Relaxed point defects in Cu2ZnSiTe2S2 (Fmm2)

Each is one defect in a periodic cell, named by the atoms that it adds and removes. Nearby atoms may have rearranged, and its site needn't be the most stable one. Unless it was free, the lattice is the bulk crystal's, which may come from another functional.

Si in place of one Zn atom (Cu12S12Si7Te12Zn5, charge +2), loosely relaxed in r2SCAN:
48
Lattice="-3.9277 8.046 5.5754 -3.9277 8.046 -5.5754 -7.8554 -8.046 0" pbc="T T T"
S -9.984 4.011 -4.482
S -5.708 4.026 -4.486
S -9.799 -0.011 -4.414
S -5.837 8.048 -4.449
Si -11.797 4.046 -3.281
Si -3.891 4.004 -3.291
Si -11.73 0.006 -3.224
Zn -7.849 4.029 -3.23
Si -7.831 8.056 -3.152
Si -7.817 0.006 -3.131
Te -11.796 2.04 -1.682
Te -3.931 6.025 -1.695
Te -7.85 -1.965 -1.625
Te -7.852 1.981 -1.633
Te -3.943 2.112 -1.638
Te -11.802 5.948 -1.647
Te -7.88 6.088 -1.648
Te -7.871 10.014 -1.63
Cu -5.974 -6.063 -0.018
Cu -9.838 -1.996 -0.025
Cu -5.9 -1.996 0.01
Cu -1.962 -1.986 -0.011
Cu -9.832 2.023 -0.012
Cu -5.909 2.01 0.01
Cu -1.964 1.98 -0.034
Cu -9.863 6.04 0.001
Cu -13.829 6.062 -0.035
Cu -5.932 6.063 -0.017
Cu -5.934 10.047 0.005
Cu -9.872 10.065 0.015
S -9.675 -4.036 1.069
S -9.969 0.006 1.096
S -5.638 0.002 1.101
S -9.632 4.03 1.097
S -6.036 4.035 1.102
S -10.01 8.048 1.136
S -5.729 8.046 1.105
S -6 12.087 1.083
Si -11.774 0.002 2.348
Zn -7.849 -0.014 2.336
Zn -11.705 4.043 2.349
Zn -3.925 4.011 2.341
Si -7.833 4.017 2.372
Zn -7.82 8.051 2.379
Te -11.798 1.968 3.881
Te -7.875 2.046 3.932
Te -3.954 6.085 3.881
Te -7.86 5.977 3.95

Cu in place of one Zn atom (Cu25S24Si12Te24Zn11, charge -1), relaxed in r2SCAN:
96
Lattice="0 -12.0691 5.5754 7.8554 0 -11.1507 7.8554 0 11.1507" pbc="T T T"
Cu 7.848 -0.004 -8.885
Si 7.856 -3.986 -8.741
Te 7.857 -1.995 -7.264
Te 7.852 -5.972 -7.211
Cu 5.894 -6.038 -5.565
Cu 9.809 -6.041 -5.565
Cu 5.932 -2.016 -5.601
Cu 9.777 -2.017 -5.598
S 6.063 -8.046 -4.458
S 9.651 -8.049 -4.452
S 5.725 -4.021 -4.474
S 9.986 -4.022 -4.479
S 6.058 0.001 -4.48
S 9.654 -0.004 -4.472
Si 7.856 -8.083 -3.167
Si 3.933 -4.023 -3.217
Zn 7.859 -4.027 -3.237
Si 11.778 -4.023 -3.214
Zn 3.942 0 -3.229
Si 7.855 -0.001 -3.222
Zn 11.778 -0.001 -3.227
Te 7.854 -10.073 -1.691
Te 7.85 -1.955 -1.654
Te 7.852 -6.085 -1.649
Te 3.918 -5.973 -1.644
Te 11.787 -5.972 -1.64
Te 3.913 -2.073 -1.648
Te 11.795 -2.074 -1.643
Cu 5.931 -10.054 -0.031
Cu 9.779 -10.057 -0.021
Cu 1.958 -6.031 0.01
Cu 5.89 -6.032 -0.007
Cu 9.809 -6.031 -0.008
Cu 13.749 -6.034 0.016
Cu 1.964 -2.006 0.033
Cu 5.881 -2.011 -0.014
Cu 9.816 -2.009 -0.01
Cu 13.748 -2.001 0.031
S 13.583 -8.054 1.117
S 2.13 -8.048 1.108
S 5.727 -8.049 1.096
S 9.983 -8.045 1.093
S 1.796 -4.029 1.123
S 6.053 -4.019 1.105
S 9.659 -4.021 1.111
S 13.918 -4.024 1.117
S 2.124 -0.002 1.122
S 5.743 -0.002 1.107
S 13.594 -0.002 1.13
Zn 7.857 -8.05 2.33
Si 3.909 0 2.335
Zn 7.857 -0.002 2.341
Si 11.801 0.001 2.336
Si 3.936 -8.047 2.361
Si 11.775 -8.045 2.363
Zn 3.921 -4.007 2.363
Si 7.855 -4.02 2.359
Zn 11.8 -4.008 2.364
Te 7.853 -10.114 3.919
Te 3.916 -9.997 3.93
Te 11.792 -9.997 3.932
Te 3.921 -6.094 3.931
Te 11.786 -6.092 3.935
Te 7.851 -5.979 3.921
Te 7.85 -2.072 3.929
Te 3.915 -1.939 3.934
Te 11.788 -1.939 3.933
Cu 1.965 -10.068 5.607
Cu 5.886 -10.057 5.567
Cu 9.815 -10.055 5.562
Cu 13.749 -10.067 5.607
Cu 5.886 -6.032 5.568
Cu 9.814 -6.034 5.573
Cu 5.878 -2.009 5.568
Cu 9.82 -2.005 5.562
S 9.968 -12.066 6.678
S 6.054 -8.045 6.68
S 9.658 -8.049 6.687
S 5.73 -4.024 6.685
S 9.983 -4.019 6.676
S 6.056 0.001 6.678
S 9.654 -0.001 6.683
Zn 3.919 -8.054 7.939
Zn 11.804 -8.058 7.937
Si 7.855 -8.047 7.939
Zn 7.861 -4.01 7.937
Te 3.919 -10.127 9.504
Te 11.789 -10.127 9.507
Te 7.851 -10 9.506
Te 7.854 -6.094 9.508
Te 7.855 -1.946 9.519
Cu 5.875 -10.058 11.14
Cu 9.822 -10.057 11.144
Si 7.854 -12.068 13.52
Zn 7.862 -8.043 13.529
Te 7.857 -10.122 15.094
